Relaxed structures from a DFT study of Sb on Al's site in Al2O3 (R-3c)

They can include metastable forms and reference structures, such as a clean host or a free molecule. Learned potentials proposed many of the starting structures, and made any amorphous part.

A periodic cell (Al75O114Sb, charge +2), relaxed in HSE06:
190
Lattice="4.7529 10.9763 -4.3267 7.1293 -9.6043 -4.3267 -11.8822 -1.372 -4.3267" pbc="T T T"
O -0.727 -1.485 -11.904
O 1.648 0.114 -11.904
O -0.92 1.371 -11.901
Al -0.003 -0.003 -11.062
Al 0.002 -2.745 -10.575
Al -2.38 1.372 -10.574
Al 2.376 1.372 -10.579
O -1.639 -5.366 -9.731
O -3.826 -4.123 -9.741
O 0.924 -4.113 -9.732
O -1.649 -2.854 -9.738
O 3.107 -2.856 -9.734
O -4.033 -1.263 -9.737
O 0.726 -1.258 -9.74
O 5.48 -1.262 -9.736
O -1.458 0.001 -9.736
O 3.296 0.002 -9.734
O -4.031 1.258 -9.733
O 0.729 1.26 -9.734
O 5.479 1.258 -9.74
O -1.651 2.852 -9.734
O 3.102 2.854 -9.734
O -3.83 4.11 -9.731
O 0.923 4.116 -9.74
O -1.648 5.372 -9.732
Al -4.756 -5.485 -8.891
Al 0.007 -5.477 -8.882
Al -2.38 -1.375 -8.903
Al 2.375 -1.378 -8.917
Al 7.133 -1.373 -8.903
Al -4.749 2.745 -8.89
Al -0.006 2.747 -8.917
Al 4.758 2.747 -8.917
Al -2.371 6.848 -8.882
Al -4.756 -8.229 -8.39
Al -2.378 -4.115 -8.412
Al 2.375 -4.118 -8.413
Al -4.737 0.015 -8.412
Al -0.019 -0.006 -8.428
Al 4.767 -0.013 -8.428
Al 9.505 -0.002 -8.412
Al -2.378 4.117 -8.413
Al 2.38 4.135 -8.428
Al -4.755 8.228 -8.39
O -0.924 -9.605 -7.577
O -3.103 -8.345 -7.577
O -5.483 -6.748 -7.569
O -0.73 -6.75 -7.574
O -3.3 -5.489 -7.577
O 1.453 -5.486 -7.568
O -5.485 -4.228 -7.573
O -0.732 -4.229 -7.57
O 4.022 -4.224 -7.569
O -3.107 -2.633 -7.577
O 1.641 -2.632 -7.573
O 6.401 -2.632 -7.577
O -5.669 -1.37 -7.569
O -0.925 -1.372 -7.573
O 3.826 -1.366 -7.563
O 8.586 -1.374 -7.577
O -3.104 -0.112 -7.577
O 1.642 -0.121 -7.581
O 6.403 -0.115 -7.573
O -5.478 1.489 -7.567
O -0.721 1.485 -7.563
O 4.036 1.483 -7.581
O 8.78 1.482 -7.57
O -3.294 2.745 -7.569
O 6.211 2.738 -7.573
O 1.45 2.754 -7.581
O -5.477 4.003 -7.566
O -0.725 4.01 -7.573
O 4.022 3.997 -7.563
O 8.776 4.002 -7.568
O -7.856 5.596 -7.573
O -3.102 5.6 -7.568
O 1.65 5.603 -7.573
O -5.674 6.858 -7.569
O -0.921 6.864 -7.57
O -3.105 8.123 -7.574
Al 2.376 1.372 -6.904
Al -7.129 -6.864 -6.727
Al -2.378 -6.856 -6.736
Al 2.372 -6.859 -6.727
Al -4.744 -2.758 -6.728
Al -0.016 -2.749 -6.736
Al 4.758 -2.749 -6.736
Al 9.513 -2.729 -6.728
Al -7.088 1.434 -6.681
Al -2.384 1.37 -6.736
Al 7.141 1.362 -6.736
Al -4.751 5.491 -6.727
Al 0.002 5.504 -6.736
Al 4.754 5.495 -6.736
Al -2.373 9.603 -6.736
Al -2.395 -1.383 -6.266
Al 2.363 -1.419 -6.281
Al 7.147 -1.382 -6.266
Al -0.035 2.779 -6.281
Al 4.799 2.756 -6.281
Al 2.375 6.882 -6.266
Al 2.375 -9.602 -6.249
Al -4.755 -5.49 -6.249
Al 0.001 -5.486 -6.247
Al 4.731 -5.478 -6.245
Al -7.099 -1.395 -6.206
Al -9.502 2.782 -6.206
Al -4.734 2.757 -6.245
Al 7.13 6.837 -6.245
Al -2.375 6.858 -6.247
O 3.099 -8.119 -5.406
O 0.918 -6.857 -5.408
O 5.662 -6.86 -5.403
O -1.648 -5.599 -5.409
O 3.097 -5.599 -5.404
O 7.852 -5.604 -5.408
O -8.773 -4.015 -5.403
O -4.024 -4.006 -5.412
O 0.727 -3.999 -5.407
O 5.476 -4.009 -5.406
O -6.205 -2.758 -5.404
O -1.455 -2.737 -5.41
O 3.298 -2.74 -5.403
O -8.775 -1.478 -5.429
O -4.034 -1.486 -5.414
O 0.73 -1.475 -5.406
O 5.502 -1.51 -5.42
O -6.404 0.118 -5.408
O -1.683 0.106 -5.42
O 3.151 0.108 -5.427
O 0.894 1.332 -5.427
O -8.593 1.373 -5.429
O -3.835 1.377 -5.406
O 5.664 1.37 -5.406
O -6.396 2.643 -5.403
O -1.647 2.63 -5.403
O 3.082 2.675 -5.427
O -4.022 4.233 -5.404
O 0.734 4.221 -5.406
O 5.476 4.227 -5.403
O -1.451 5.485 -5.407
O 3.309 5.521 -5.42
O 0.733 6.744 -5.41
O 5.486 6.748 -5.406
O 3.106 8.352 -5.414
O 0.919 9.604 -5.412
Al 4.739 -8.231 -4.555
Al -2.378 -4.112 -4.576
Al 2.374 -4.121 -4.563
Al -0.111 -0.068 -4.579
Al 4.867 -0.062 -4.579
Al -9.506 0 -4.557
Al -4.75 0 -4.564
Al -2.38 4.12 -4.563
Al 2.372 4.246 -4.579
Al 4.751 8.229 -4.564
Al 2.378 -6.86 -4.086
Al 0.004 -2.766 -4.086
Al 4.751 -2.767 -4.085
Al -4.752 -2.743 -4.085
Al -7.126 1.373 -4.063
Al -2.396 1.385 -4.085
Sb 2.376 1.372 -4.095
Al -0.022 5.495 -4.086
Al 4.773 5.499 -4.085
O -0.922 -4.116 -3.25
O -5.481 -1.259 -3.25
O 4.03 -1.24 -3.256
O -0.713 1.246 -3.256
O 3.811 4.11 -3.256
O 1.647 -5.381 -3.242
O 3.828 -4.119 -3.24
O -3.104 -2.853 -3.25
O 1.651 -2.861 -3.24
O -0.729 -1.266 -3.243
O 1.448 -0.068 -3.233
O -3.296 0.003 -3.246
O -5.48 1.261 -3.243
O 4.087 1.289 -3.233
O -3.106 2.86 -3.24
O 1.592 2.896 -3.233
O -0.928 4.116 -3.24
O 1.644 5.38 -3.243
Al -2.394 -1.373 -2.401
Al 2.408 -1.44 -2.354
Al -0.075 2.75 -2.354
Al -0.036 -0.016 -1.879
O 0.927 -1.374 -1.082
O -1.664 -0.108 -1.077
O 0.73 1.477 -1.102

A periodic cell (Al75O114Sb), relaxed in HSE06:
190
Lattice="4.7529 10.9763 -4.3267 7.1293 -9.6043 -4.3267 -11.8822 -1.372 -4.3267" pbc="T T T"
O -0.727 -1.461 -11.908
O 1.648 0.112 -11.897
O -0.918 1.373 -11.903
Al 0.006 0.004 -11.06
Al 0.001 -2.736 -10.584
Al -2.355 1.371 -10.593
Al 2.379 1.375 -10.573
O -3.993 1.254 -9.781
O -1.665 -5.349 -9.71
O -3.842 -4.101 -9.723
O 0.922 -4.113 -9.739
O 3.104 -2.852 -9.737
O -1.646 -2.85 -9.742
O -4.013 -1.266 -9.738
O 0.732 -1.26 -9.744
O 5.478 -1.254 -9.732
O -1.442 0 -9.742
O 3.298 0.005 -9.733
O 0.734 1.261 -9.735
O 5.478 1.263 -9.728
O -1.632 2.857 -9.745
O 3.107 2.856 -9.728
O -3.818 4.118 -9.737
O 0.928 4.114 -9.732
O -1.643 5.377 -9.731
Al -4.757 -5.478 -8.884
Al 0.001 -5.474 -8.882
Al -2.346 -1.38 -8.898
Al 2.377 -1.371 -8.902
Al 7.126 -1.362 -8.895
Al -4.684 2.742 -8.898
Al 0.01 2.741 -8.895
Al 4.752 2.744 -8.883
Al -2.384 6.851 -8.884
Al -4.758 -8.229 -8.41
Al -2.38 -4.116 -8.411
Al 2.381 -4.114 -8.41
Al -4.682 -0.051 -8.44
Al 0.005 -0.002 -8.42
Al 4.75 0 -8.41
Al 9.504 0.006 -8.42
Al -2.334 4.142 -8.412
Al 2.378 4.117 -8.41
Al -4.753 8.229 -8.411
O -0.927 -9.6 -7.568
O -3.115 -8.345 -7.56
O -5.482 -6.748 -7.567
O -0.722 -6.747 -7.568
O -3.297 -5.492 -7.567
O 1.459 -5.479 -7.559
O -5.475 -4.237 -7.57
O -0.728 -4.228 -7.57
O 4.026 -4.228 -7.567
O -3.103 -2.636 -7.573
O 1.647 -2.637 -7.576
O 6.376 -2.61 -7.575
O -5.687 -1.371 -7.563
O -0.902 -1.385 -7.581
O 3.826 -1.376 -7.58
O 8.574 -1.358 -7.574
O -3.049 -0.137 -7.584
O 1.644 -0.117 -7.586
O 6.395 -0.097 -7.56
O -5.095 1.481 -7.576
O -0.711 1.485 -7.574
O 4.029 1.485 -7.557
O 8.784 1.482 -7.586
O 1.471 2.741 -7.56
O 6.204 2.746 -7.557
O -5.476 3.993 -7.563
O -0.696 4.014 -7.575
O 4.024 4 -7.557
O 8.784 4.002 -7.581
O -3.1 5.609 -7.57
O 1.647 5.606 -7.58
O -7.864 5.66 -7.584
O -5.673 6.863 -7.572
O -0.922 6.859 -7.567
O -3.103 8.123 -7.567
O -3.194 2.812 -7.547
Sb -7.13 1.371 -7.008
Al -7.126 -6.872 -6.729
Al -2.373 -6.862 -6.729
Al 2.372 -6.863 -6.729
Al 0 -2.752 -6.733
Al -4.749 -2.75 -6.729
Al 4.74 -2.742 -6.729
Al 9.494 -2.727 -6.738
Al -2.356 1.372 -6.738
Al 2.379 1.354 -6.739
Al 7.143 1.383 -6.739
Al -4.751 5.494 -6.729
Al 0.008 5.497 -6.729
Al 4.735 5.494 -6.739
Al -2.377 9.608 -6.729
Al -2.371 -1.378 -6.257
Al 2.364 -1.391 -6.267
Al 7.12 -1.371 -6.253
Al 0.005 2.751 -6.253
Al 2.366 6.88 -6.267
Al 7.132 6.852 -6.253
Al 2.371 -9.604 -6.246
Al -4.748 -5.493 -6.247
Al 0.001 -5.493 -6.246
Al 4.746 -5.491 -6.247
Al -7.153 -1.46 -6.23
Al 4.752 2.744 -6.228
Al -9.57 2.807 -6.23
Al -4.667 2.767 -6.23
Al -2.376 6.867 -6.247
O 3.082 0.087 -5.454
O 3.287 5.519 -5.454
O 3.099 -8.122 -5.406
O 0.919 -6.864 -5.401
O 5.67 -6.862 -5.41
O -1.646 -5.604 -5.406
O 3.098 -5.605 -5.405
O 7.829 -5.593 -5.397
O -8.787 -4.021 -5.396
O -4.022 -4.007 -5.41
O 0.725 -4.011 -5.408
O 5.478 -4.011 -5.405
O -6.201 -2.772 -5.397
O 3.29 -2.76 -5.418
O -1.458 -2.749 -5.418
O -8.794 -1.512 -5.384
O -4.023 -1.487 -5.412
O 0.721 -1.496 -5.415
O 5.475 -1.497 -5.41
O -6.414 0.04 -5.361
O -1.645 0.105 -5.416
O -8.641 1.417 -5.361
O -3.801 1.372 -5.384
O 0.91 1.363 -5.411
O 5.664 1.376 -5.352
O -1.631 2.633 -5.396
O 3.112 2.638 -5.352
O -6.335 2.658 -5.361
O -4.006 4.248 -5.397
O 0.718 4.239 -5.41
O 5.481 4.217 -5.352
O -1.46 5.493 -5.405
O 0.718 6.762 -5.418
O 5.478 6.762 -5.411
O 3.097 8.355 -5.415
O 0.916 9.609 -5.408
Al 4.75 -8.233 -4.575
Al -2.376 -4.118 -4.575
Al 2.368 -4.124 -4.568
Al 4.716 -0.06 -4.571
Al -9.52 -0.006 -4.556
Al -4.742 -0.009 -4.556
Al -0.023 -0.024 -4.571
Al -2.366 4.114 -4.558
Al 2.342 4.177 -4.571
Al 4.743 8.263 -4.571
Al 2.376 -6.863 -4.083
Al -4.754 -2.75 -4.083
Al 4.753 -2.795 -4.085
Al -0.005 -2.749 -4.093
Al 2.297 1.335 -4.114
Al -7.13 1.372 -4.092
Al -2.375 1.374 -4.084
Al -0.045 5.512 -4.085
Al 4.76 5.574 -4.114
O -0.924 -4.11 -3.259
O -0.749 -1.271 -3.255
O 1.406 -0.036 -3.257
O 1.638 -5.389 -3.233
O 3.824 -4.149 -3.248
O -3.108 -2.853 -3.25
O 1.641 -2.872 -3.247
O 4.032 -1.386 -3.22
O -5.475 -1.269 -3.233
O -3.298 0 -3.243
O 3.829 0.926 -3.249
O -5.482 1.254 -3.241
O -0.732 1.26 -3.246
O -3.108 2.856 -3.241
O 1.655 2.866 -3.236
O -0.932 4.115 -3.243
O 3.64 4.452 -3.249
O 1.537 5.432 -3.22
Al -2.384 -1.369 -2.407
Al 2.366 -1.391 -2.411
Al -0.008 2.743 -2.403
Al -0.008 -0.003 -1.93
O 0.913 -1.373 -1.089
O -1.652 -0.108 -1.091
O 0.724 1.483 -1.085

A periodic cell (Al75O114Sb, charge -1, net moment 1 μB), relaxed in HSE06:
190
Lattice="4.7529 10.9763 -4.3267 7.1293 -9.6043 -4.3267 -11.8822 -1.372 -4.3267" pbc="T T T"
O -0.739 -1.55 -11.886
O 1.641 0.124 -11.899
O -1.126 1.01 -11.884
Al 0.004 -0.107 -11.016
Al -0.008 -2.787 -10.575
Al -2.431 1.301 -10.575
Al 2.465 1.36 -10.574
O -1.637 -5.375 -9.735
O -3.825 -4.092 -9.741
O 0.926 -4.128 -9.731
O -1.65 -2.865 -9.728
O 3.101 -2.857 -9.731
O -4.041 -1.265 -9.719
O 0.725 -1.297 -9.729
O 5.483 -1.275 -9.736
O -1.467 -0.034 -9.683
O 3.312 -0.02 -9.726
O 0.759 1.221 -9.736
O 5.492 1.249 -9.719
O -4.05 1.258 -9.726
O -1.699 2.848 -9.736
O 3.139 2.863 -9.683
O -3.862 4.137 -9.729
O 0.939 4.163 -9.736
O -1.672 5.403 -9.683
Al -4.762 -5.466 -8.951
Al 0 2.744 -8.952
Al 0.009 -5.496 -8.89
Al -2.388 -1.391 -8.876
Al 2.375 -1.381 -8.884
Al 7.129 -1.386 -8.893
Al -4.76 2.75 -8.884
Al 4.775 2.744 -8.876
Al -2.387 6.88 -8.876
Al -2.376 -4.126 -8.417
Al 2.384 -4.116 -8.414
Al -4.755 0.009 -8.412
Al -0.009 -0.003 -8.394
Al 4.746 -0.006 -8.412
Al 9.487 0.004 -8.408
Al -2.375 4.126 -8.394
Al 2.384 4.11 -8.394
Al -4.762 8.236 -8.417
Sb -4.753 -8.232 -7.792
O -0.818 -9.686 -7.585
O -2.689 -8.34 -7.558
O -0.665 -6.725 -7.56
O -5.692 -6.39 -7.557
O -3.305 -5.501 -7.572
O 1.473 -5.475 -7.566
O -0.724 -4.224 -7.569
O 4.019 -4.22 -7.578
O -5.461 -4.097 -7.585
O -3.088 -2.629 -7.564
O 1.648 -2.636 -7.572
O 6.401 -2.639 -7.575
O -0.916 -1.377 -7.556
O 3.825 -1.376 -7.573
O 8.576 -1.374 -7.573
O -5.679 -1.339 -7.566
O -3.109 -0.112 -7.565
O 1.647 -0.118 -7.573
O 6.376 -0.132 -7.566
O 8.656 1.436 -7.585
O -5.482 1.491 -7.573
O -0.731 1.488 -7.586
O 4.028 1.48 -7.565
O -3.302 2.749 -7.573
O 1.453 2.739 -7.586
O 6.197 2.757 -7.564
O -5.483 4.007 -7.572
O -0.722 4.005 -7.586
O 4.027 4.011 -7.556
O 8.793 4.005 -7.572
O -7.855 5.577 -7.566
O -3.111 5.598 -7.556
O 1.655 5.602 -7.573
O -5.673 6.855 -7.569
O -0.919 6.865 -7.565
O -3.11 8.105 -7.564
Al 2.381 -6.865 -6.738
Al -7.224 -6.81 -6.69
Al -2.286 -6.804 -6.69
Al -4.741 -2.688 -6.73
Al 0.003 -2.743 -6.727
Al 4.748 -2.742 -6.73
Al 9.499 -2.745 -6.738
Al -7.126 1.375 -6.73
Al -2.377 1.374 -6.729
Al 2.375 1.371 -6.729
Al 7.075 1.354 -6.73
Al -4.754 5.485 -6.727
Al 0.001 5.488 -6.729
Al 4.75 5.491 -6.727
Al -2.334 9.566 -6.73
Al 2.377 -9.613 -6.251
Al 4.742 -5.489 -6.275
Al -7.122 -1.367 -6.251
Al 7.121 -1.368 -6.25
Al 0 2.744 -6.271
Al -9.501 2.753 -6.275
Al 0.041 -5.473 -6.248
Al -4.788 -5.405 -6.248
Al -2.361 -1.367 -6.243
Al 2.373 -1.368 -6.245
Al -4.748 2.745 -6.245
Al 4.741 2.755 -6.243
Al -2.38 6.845 -6.243
Al 2.374 6.856 -6.245
Al 7.095 6.889 -6.248
O 5.547 -6.914 -5.541
O 7.874 -5.463 -5.54
O 3.079 -8.127 -5.414
O 0.93 -6.856 -5.402
O -1.616 -5.584 -5.402
O 3.097 -5.59 -5.408
O -8.786 -3.999 -5.401
O -4.015 -3.982 -5.399
O 0.735 -3.995 -5.405
O 5.459 -3.973 -5.433
O -6.204 -2.728 -5.392
O -1.453 -2.746 -5.404
O 3.287 -2.731 -5.405
O -8.761 -1.502 -5.414
O -4.014 -1.474 -5.41
O 0.721 -1.484 -5.418
O 5.469 -1.467 -5.418
O -6.382 0.113 -5.418
O -1.643 0.113 -5.415
O 3.103 0.118 -5.418
O -8.547 1.375 -5.433
O -3.827 1.37 -5.418
O 0.921 1.374 -5.427
O 5.66 1.378 -5.41
O -6.386 2.635 -5.405
O -1.647 2.631 -5.427
O 3.1 2.637 -5.415
O -4.023 4.233 -5.418
O 0.725 4.227 -5.427
O 5.481 4.231 -5.404
O -1.457 5.482 -5.415
O 3.301 5.483 -5.418
O 0.723 6.745 -5.418
O 5.468 6.75 -5.405
O 3.098 8.329 -5.405
O 0.912 9.586 -5.418
Al 4.738 -8.251 -4.624
Al -2.368 -4.113 -4.557
Al 2.378 -4.104 -4.563
Al -9.483 -0.004 -4.624
Al -4.741 0.007 -4.566
Al 0.004 0.01 -4.57
Al 4.741 0.008 -4.566
Al -2.37 4.108 -4.57
Al 2.366 4.115 -4.57
Al 4.741 8.228 -4.563
Al 2.384 -6.854 -4.091
Al -4.744 -2.747 -4.085
Al -0.004 -2.737 -4.088
Al 4.766 -2.73 -4.081
Al -7.124 1.354 -4.081
Al -2.359 1.38 -4.078
Al 2.361 1.384 -4.078
Al -0.002 5.469 -4.078
Al 4.749 5.481 -4.088
O -0.732 -1.269 -3.252
O 1.468 -0.037 -3.298
O -0.715 1.25 -3.261
O -3.143 2.863 -3.298
O 1.651 2.872 -3.261
O -0.936 4.111 -3.261
O 3.842 4.117 -3.252
O 1.674 5.406 -3.298
O 1.644 -5.375 -3.242
O -0.918 -4.115 -3.246
O 3.78 -4.073 -3.233
O -3.097 -2.859 -3.247
O 1.628 -2.846 -3.239
O -5.45 -1.272 -3.24
O 4.028 -1.252 -3.246
O -3.292 0.003 -3.249
O -5.475 1.254 -3.246
O 4.02 1.264 -3.249
Al -2.376 -1.377 -2.403
Al 2.379 -1.366 -2.411
Al 0 2.744 -2.266
Al 0.005 -0.009 -1.948
O 0.837 1.401 -1.213
O 0.916 -1.383 -1.081
O -1.665 -0.146 -1.106

A periodic cell (Al75O114Sb, charge +2), relaxed in DD-r2SCAN (32.2% exact exchange):
190
Lattice="4.7188 10.8976 -4.2966 7.0782 -9.5354 -4.2966 -11.797 -1.3622 -4.2966" pbc="T T T"
O -0.722 -1.474 -11.82
O 1.636 0.112 -11.82
O -0.912 1.361 -11.817
Al -0.003 -0.003 -10.984
Al 0.002 -2.725 -10.502
Al -2.363 1.362 -10.501
Al 2.359 1.362 -10.506
O -1.627 -5.329 -9.663
O -3.8 -4.093 -9.672
O 0.917 -4.084 -9.664
O -1.637 -2.833 -9.67
O 3.085 -2.835 -9.666
O -4.004 -1.255 -9.668
O 0.721 -1.25 -9.671
O 5.442 -1.254 -9.667
O -1.448 0 -9.667
O 3.272 0.002 -9.665
O -4.002 1.249 -9.665
O 5.44 1.25 -9.671
O 0.724 1.252 -9.665
O -1.639 2.831 -9.666
O 3.08 2.833 -9.665
O -3.804 4.08 -9.663
O 0.916 4.087 -9.671
O -1.636 5.334 -9.664
Al 2.359 -1.369 -8.853
Al -0.006 2.728 -8.853
Al 4.724 2.727 -8.853
Al -4.722 -5.446 -8.828
Al 0.007 -5.438 -8.819
Al -2.363 -1.365 -8.839
Al 7.082 -1.364 -8.839
Al -4.715 2.725 -8.827
Al -2.354 6.799 -8.819
Al -2.361 -4.086 -8.353
Al 2.358 -4.089 -8.354
Al -4.703 0.014 -8.354
Al -0.019 -0.006 -8.369
Al 4.733 -0.013 -8.369
Al 9.437 -0.002 -8.353
Al -2.361 4.088 -8.354
Al 2.363 4.105 -8.369
Al -4.722 -8.17 -8.332
Al -4.72 8.169 -8.332
O -0.916 -9.537 -7.524
O -3.081 -8.285 -7.524
O -5.444 -6.7 -7.516
O -0.725 -6.702 -7.521
O -3.276 -5.45 -7.523
O 1.444 -5.447 -7.515
O -5.446 -4.197 -7.519
O -0.727 -4.198 -7.516
O 3.993 -4.194 -7.516
O -3.085 -2.615 -7.523
O 1.63 -2.614 -7.52
O 6.355 -2.614 -7.524
O -5.628 -1.361 -7.516
O -0.918 -1.362 -7.519
O 3.8 -1.357 -7.509
O 8.525 -1.364 -7.523
O -3.083 -0.111 -7.524
O 1.63 -0.12 -7.527
O 6.356 -0.113 -7.519
O -5.439 1.477 -7.514
O -0.716 1.473 -7.509
O 4.007 1.471 -7.527
O 8.717 1.47 -7.516
O -3.269 2.725 -7.516
O 1.44 2.734 -7.527
O 6.167 2.719 -7.52
O -5.438 3.975 -7.513
O -0.72 3.981 -7.52
O 3.993 3.969 -7.509
O 8.713 3.974 -7.515
O -7.8 5.555 -7.519
O -3.08 5.559 -7.515
O 1.638 5.561 -7.519
O -5.633 6.809 -7.516
O -0.914 6.814 -7.516
O -3.083 8.065 -7.52
Al 2.359 1.362 -6.853
Al -7.078 -6.815 -6.679
Al -2.361 -6.807 -6.687
Al 2.355 -6.81 -6.679
Al -4.71 -2.739 -6.68
Al -0.015 -2.73 -6.688
Al 4.724 -2.73 -6.688
Al 9.445 -2.71 -6.68
Al -2.367 1.36 -6.688
Al 7.089 1.352 -6.688
Al -4.717 5.451 -6.679
Al 0.002 5.463 -6.688
Al 4.72 5.456 -6.688
Al -2.356 9.534 -6.687
Al -7.037 1.422 -6.634
Al 2.358 -9.533 -6.205
Al -4.721 -5.451 -6.205
Al 0.001 -5.446 -6.204
Al 4.698 -5.439 -6.201
Al -7.048 -1.384 -6.164
Al -2.378 -1.373 -6.223
Al 2.347 -1.408 -6.237
Al 7.096 -1.373 -6.223
Al -4.701 2.737 -6.201
Al 4.763 2.737 -6.237
Al -9.435 2.762 -6.164
Al -0.034 2.757 -6.237
Al -2.358 6.808 -6.204
Al 2.359 6.832 -6.223
Al 7.079 6.788 -6.201
O 3.077 -8.062 -5.367
O 0.911 -6.808 -5.369
O 5.621 -6.811 -5.365
O -1.636 -5.558 -5.371
O 3.076 -5.558 -5.366
O 7.796 -5.564 -5.37
O -8.709 -3.986 -5.365
O -3.995 -3.978 -5.373
O 0.723 -3.97 -5.369
O 5.438 -3.981 -5.368
O -6.161 -2.738 -5.366
O -1.445 -2.717 -5.372
O 3.273 -2.721 -5.365
O -8.711 -1.467 -5.39
O -4.005 -1.474 -5.376
O 0.726 -1.462 -5.367
O 5.463 -1.499 -5.381
O -6.357 0.116 -5.37
O -1.671 0.104 -5.381
O 3.127 0.108 -5.385
O 0.889 1.324 -5.385
O -8.532 1.362 -5.391
O -3.808 1.367 -5.368
O 5.621 1.36 -5.367
O -6.351 2.624 -5.365
O -1.634 2.611 -5.365
O 3.061 2.654 -5.385
O -3.992 4.201 -5.366
O 0.729 4.188 -5.367
O 5.437 4.195 -5.365
O -1.441 5.445 -5.369
O 3.285 5.481 -5.381
O 0.728 6.695 -5.372
O 5.447 6.7 -5.368
O 3.084 8.291 -5.376
O 0.911 9.535 -5.373
Al 4.705 -8.173 -4.522
Al -2.361 -4.083 -4.543
Al 2.357 -4.091 -4.53
Al -0.11 -0.067 -4.546
Al 4.831 -0.062 -4.546
Al -9.438 0 -4.523
Al -4.715 0 -4.531
Al -2.363 4.09 -4.53
Al 2.356 4.215 -4.546
Al 4.717 8.169 -4.531
Al 2.361 -6.811 -4.058
Al -4.718 -2.724 -4.057
Al 0.004 -2.746 -4.057
Al 4.717 -2.747 -4.057
Al -2.379 1.375 -4.057
Sb 2.359 1.362 -4.066
Al -0.021 5.455 -4.057
Al 4.739 5.459 -4.057
Al -7.075 1.363 -4.035
O 1.634 -5.343 -3.219
O -0.914 -4.087 -3.227
O 3.801 -4.089 -3.216
O -3.082 -2.832 -3.226
O 1.639 -2.84 -3.217
O -5.442 -1.25 -3.227
O -0.724 -1.257 -3.219
O 4 -1.231 -3.233
O 1.44 -0.065 -3.209
O -3.271 0.003 -3.223
O -0.707 1.238 -3.233
O -5.441 1.253 -3.219
O 4.054 1.28 -3.209
O -3.083 2.839 -3.216
O 1.583 2.871 -3.209
O -0.92 4.087 -3.217
O 3.784 4.079 -3.233
O 1.632 5.341 -3.219
Al -2.376 -1.363 -2.383
Al 2.389 -1.429 -2.337
Al -0.073 2.731 -2.337
Al -0.035 -0.016 -1.867
O 0.919 -1.364 -1.073
O -1.651 -0.107 -1.07
O 0.726 1.466 -1.094
